Relaxed structures from a DFT study of one Kr atom in amorphous Al2O3

They can include metastable forms, forms that only their symmetry keeps from distorting, and reference structures, such as a clean host or a free molecule. Many lattices were held, and may come from another functional. Learned potentials proposed many of the starting structures, and made any amorphous part.

A cell of the film with one added Kr (44 Al, 1 Kr and 66 O atoms), relaxed in r2SCAN+rVV10:
111
Lattice="10.7622 0.0518 -0.1231 0.0518 10.4534 0.0866 -0.1231 0.0866 10.4539" pbc="T T T"
O 9.979 3.53 -0.086
Al 6.68 7.472 0.111
O 0.034 0.785 0.52
O 3.191 4.455 0.495
O 10.177 5.979 0.613
O 8.614 8.202 0.78
Al 9.475 9.958 0.769
O 5.661 9.007 0.897
O 6.086 1.515 1.095
O 3.053 7.201 1.1
Al 3.893 8.833 1.081
Al 6.903 4.898 1.222
Al 10.188 4.417 1.436
Al 1.132 0.117 1.683
O 8.173 0.196 1.692
O 2.895 10.207 1.699
O 6.738 6.606 1.843
Al 6.394 10.259 1.924
O 8.468 4.349 2.04
Al 2.769 3.892 2.11
O 0.027 9.26 2.077
O 0.99 3.711 2.222
Al 8.02 7.65 2.449
Al 5.602 2.319 2.617
O 3.734 2.471 2.554
O 5.851 4.142 2.588
Al 2.97 6.957 2.817
Al 3.408 0.764 3.048
O 4.079 8.283 3.041
O 5.179 0.484 3.085
O 9.705 2.207 3.073
O 6.958 8.908 3.102
Al 8.532 0.994 3.174
O 1.419 1.063 3.159
O 3.311 5.263 3.159
O 9.344 7.378 3.46
Al 0.051 8.142 3.455
O 7.214 2.125 3.68
Al 8.5 3.66 3.704
O 1.503 7.162 3.708
Al 0.509 2.758 3.801
Al 5.556 8.299 3.942
O 10.15 4.248 4.206
Al 5.833 4.974 4.181
O 2.036 3.381 4.65
O 8.43 0.17 4.69
O 5.706 6.673 4.675
Al 1.346 0.206 4.795
O 3.118 0.199 4.794
O 7.348 4.475 4.822
Al 3.044 4.77 4.838
O 0.655 9.12 4.826
O 4.62 4.129 5.249
Al 7.235 1.365 5.522
O 0.541 1.535 5.503
O 5.559 9.061 5.515
Al 1.488 7.592 5.594
O 5.463 1.505 5.718
Al 10.404 5.069 5.729
O 2.713 6.125 5.856
Al 4.591 10.437 5.937
O 0.06 6.741 6.072
Al 8.549 9.503 6.097
O 7.861 7.914 6.239
O 8.097 2.637 6.348
Al 1.553 2.713 6.275
Al 6.162 7.321 6.37
O 8.936 5.477 6.497
Al 4.763 2.91 6.556
Al 7.531 4.439 6.726
O 0.616 3.984 6.787
O 7.485 0.143 6.954
Al 9.35 7.157 6.963
O 2.215 8.271 7.031
O 3.1 2.325 7.051
O 9.918 9.127 7.108
O 6.49 5.842 7.319
O 4.726 7.606 7.426
Al 3.235 6.677 7.462
O 5.904 3.516 7.691
O 4.279 10.404 7.679
Al 8.404 2.331 8.062
O 9.979 1.565 8.33
O 8.288 4.022 8.419
O 1.525 10.467 8.387
Al 2.963 1.042 8.48
O 3.831 4.956 8.529
Al 10.488 10.181 8.451
Al 4.762 8.929 8.588
O 9.321 6.827 8.703
Al 7.442 10.243 8.749
Al 5.773 5.114 8.818
Al 1.946 8.709 8.804
Kr 0.849 5.166 9.005
O 2.58 7.058 9.043
O 7.17 1.486 9.108
O 6.474 8.836 9.071
O 4.197 2.048 9.422
O 1.783 2.414 9.428
Al 3.178 3.529 9.471
Al 8.962 5.193 9.518
O 8.988 9.962 9.492
O 0.383 8.659 9.734
Al 0.067 2.244 9.838
O 3.455 9.293 9.755
Al 5.866 2.32 9.948
O 5.135 6.631 9.949
O 7.444 5.889 10.145
Al 9.873 7.577 10.183
O 5.908 4.027 10.335
Al 3.466 6.18 10.252

A cell of the film with one added Kr (44 Al, 1 Kr and 66 O atoms), relaxed in r2SCAN+rVV10:
111
Lattice="10.7622 0.0518 -0.1231 0.0518 10.4534 0.0866 -0.1231 0.0866 10.4539" pbc="T T T"
Al 6.626 7.417 0.002
O 9.898 5.703 0.282
O 0.108 0.749 0.41
O 3.082 4.417 0.485
Al 9.566 9.9 0.719
O 8.781 8.159 0.752
O 5.764 9.032 0.798
O 6.084 1.538 0.982
Al 4.014 8.86 1.098
Al 10.135 4.191 1.206
Al 6.926 4.861 1.154
O 3.552 7.128 1.221
O 8.23 0.2 1.603
Kr 1.01 6.655 1.586
Al 1.163 0.211 1.69
O 6.87 6.592 1.703
O 2.919 10.226 1.666
Al 6.462 10.306 1.818
O 8.486 4.235 1.951
Al 2.748 3.9 2.14
O 0.942 3.681 2.189
O 0.039 9.433 2.227
Al 8.125 7.655 2.384
Al 5.618 2.337 2.507
O 5.852 4.166 2.545
O 3.744 2.489 2.578
O 5.249 0.509 3.018
Al 3.467 0.747 3.044
Al 3.205 7.062 2.952
O 4.211 8.488 3.05
O 7.043 8.905 3.032
Al 8.573 0.963 3.113
O 9.743 2.19 3.062
O 1.473 1.13 3.184
O 3.291 5.295 3.21
O 9.456 7.454 3.428
O 7.242 2.121 3.606
Al 0.14 8.304 3.616
Al 8.553 3.636 3.657
Al 0.524 2.786 3.834
O 1.807 7.549 3.914
Al 5.67 8.379 3.946
Al 5.839 4.967 4.14
O 10.169 4.191 4.313
O 8.394 0.141 4.637
O 5.655 6.685 4.591
O 1.992 3.497 4.728
O 7.404 4.536 4.697
O 3.14 0.188 4.788
Al 1.368 0.316 4.836
Al 3.094 4.804 4.898
O 0.608 9.27 5.028
O 4.673 4.122 5.28
Al 7.187 1.339 5.401
O 0.563 1.658 5.543
O 5.574 9.057 5.552
O 5.44 1.484 5.696
Al 1.571 7.677 5.705
Al 10.535 5.101 5.774
O 2.703 6.112 5.934
O 0.094 6.8 5.948
Al 4.576 10.424 5.963
Al 8.466 9.475 6.056
O 7.968 2.644 6.244
O 7.793 7.862 6.194
Al 6.079 7.236 6.348
Al 1.52 2.848 6.391
O 9 5.498 6.404
Al 7.643 4.46 6.546
Al 4.751 2.87 6.576
Al 9.377 7.188 6.836
O 7.477 0.166 6.919
O 3.092 2.267 6.989
O 0.729 4.189 7.053
O 9.831 9.06 7.075
O 6.402 5.648 7.152
O 2.197 8.197 7.226
O 4.63 7.483 7.404
Al 3.109 6.512 7.617
O 4.238 10.36 7.699
Al 8.303 2.228 7.947
O 5.677 3.305 7.964
O 9.907 1.467 8.149
O 8.201 3.946 8.254
Al 2.896 1.038 8.429
Al 10.432 10.105 8.402
O 3.735 4.928 8.508
O 9.415 6.727 8.527
Al 4.708 8.833 8.536
O 1.49 10.401 8.474
Al 7.397 10.205 8.718
Al 5.795 5.068 8.8
Al 1.882 8.596 8.942
O 6.452 8.753 8.951
O 7.121 1.435 9.069
O 1.683 2.487 9.159
O 2.264 6.811 9.2
Al 8.928 5.123 9.29
Al 3.083 3.519 9.44
O 4.024 1.976 9.525
O 8.942 9.949 9.457
Al 0.048 2.132 9.618
Al 5.769 2.354 9.771
O 5.089 6.603 9.805
O 0.277 8.629 9.768
O 3.443 9.081 9.77
O 7.353 5.846 9.891
Al 9.805 7.448 10.049
O 9.866 3.483 10.112
Al 3.466 6.123 10.281
O 5.844 4.029 10.359

A cell of the film (44 Al and 66 O atoms), relaxed in r2SCAN+rVV10:
110
Lattice="10.7622 0.0518 -0.1231 0.0518 10.4534 0.0866 -0.1231 0.0866 10.4539" pbc="T T T"
Al 6.688 7.359 -0.009
O 3.07 4.441 0.406
O 0 0.961 0.484
Al 9.476 9.967 0.727
O 8.731 8.198 0.756
O 5.639 9.045 0.792
Al 3.877 8.835 1.047
O 6.077 1.546 1.071
Al 7.056 4.876 1.112
O 10.758 6.311 1.088
O 3.046 7.209 1.072
Al 10.359 4.641 1.302
Al 1.113 0.243 1.632
O 2.879 10.251 1.635
O 8.159 0.2 1.661
O 6.808 6.592 1.712
Al 6.369 10.267 1.868
O 8.655 4.397 1.989
Al 2.735 3.898 2.051
O 0.023 9.394 2.081
O 0.965 3.697 2.247
Al 8.028 7.696 2.379
O 3.737 2.511 2.548
O 5.983 4.153 2.54
Al 5.614 2.34 2.594
Al 2.913 6.969 2.78
O 5.166 0.497 3.047
Al 3.398 0.777 3.024
O 4.063 8.277 3.01
O 6.89 8.894 3.024
Al 8.536 0.989 3.147
O 3.276 5.269 3.09
O 1.436 1.104 3.17
O 9.705 2.213 3.155
Al 0.033 8.183 3.388
O 9.271 7.546 3.519
O 7.213 2.126 3.663
Al 8.598 3.692 3.698
O 1.481 7.213 3.712
Al 0.514 2.787 3.853
Al 5.535 8.283 3.923
Al 5.927 4.969 4.139
O 10.166 4.187 4.471
O 8.392 0.105 4.641
O 5.732 6.655 4.647
O 1.993 3.448 4.745
Al 1.332 0.227 4.806
O 3.112 0.158 4.769
O 7.459 4.552 4.841
Al 3.074 4.785 4.776
O 0.609 9.144 4.833
O 4.657 4.094 5.128
Al 7.219 1.312 5.437
O 5.57 9.01 5.53
O 0.567 1.575 5.556
Al 1.417 7.575 5.568
O 5.458 1.428 5.676
O 2.664 6.104 5.801
Al 4.566 10.381 5.928
Al 10.441 5.005 5.999
O -0.016 6.699 6.075
Al 8.584 9.446 6.064
O 8.04 2.591 6.289
O 7.889 7.849 6.345
Al 1.523 2.785 6.373
Al 4.724 2.854 6.429
Al 6.14 7.275 6.377
Al 7.476 4.326 6.752
O 7.574 0.142 6.948
O 3.109 2.264 6.978
O 9.007 5.354 6.979
O 2.137 8.196 7.048
O 0.759 4.085 7.149
Al 9.445 7.218 7.103
O 9.931 9.098 7.15
O 6.487 5.786 7.313
O 4.617 7.484 7.393
Al 3.075 6.562 7.467
O 5.805 3.489 7.587
O 4.275 10.347 7.677
Al 8.262 2.094 7.976
O 9.934 1.574 8.282
Al 2.938 1.039 8.408
O 3.739 4.918 8.414
O 1.533 10.435 8.366
O 8.087 3.731 8.5
Al 4.715 8.826 8.533
Al 10.483 10.213 8.486
Al 5.618 5.035 8.712
Al 7.38 10.134 8.722
O 9.72 6.773 8.814
Al 1.865 8.62 8.805
O 6.968 1.347 9.037
Al 8.965 5.135 9.013
O 2.232 6.82 9.023
O 6.456 8.681 8.962
O 1.714 2.446 9.258
O 4.117 2.065 9.413
Al 3.071 3.539 9.375
O 8.934 10.031 9.467
Al 0.021 2.398 9.706
O 3.41 9.073 9.695
O 0.375 8.796 9.832
Al 5.802 2.313 9.918
O 5.08 6.534 9.884
O 10.132 4.051 10.083
O 7.647 5.894 10.051
Al 3.345 6.182 10.218
O 5.931 4.041 10.258
Al 10.1 7.516 10.349
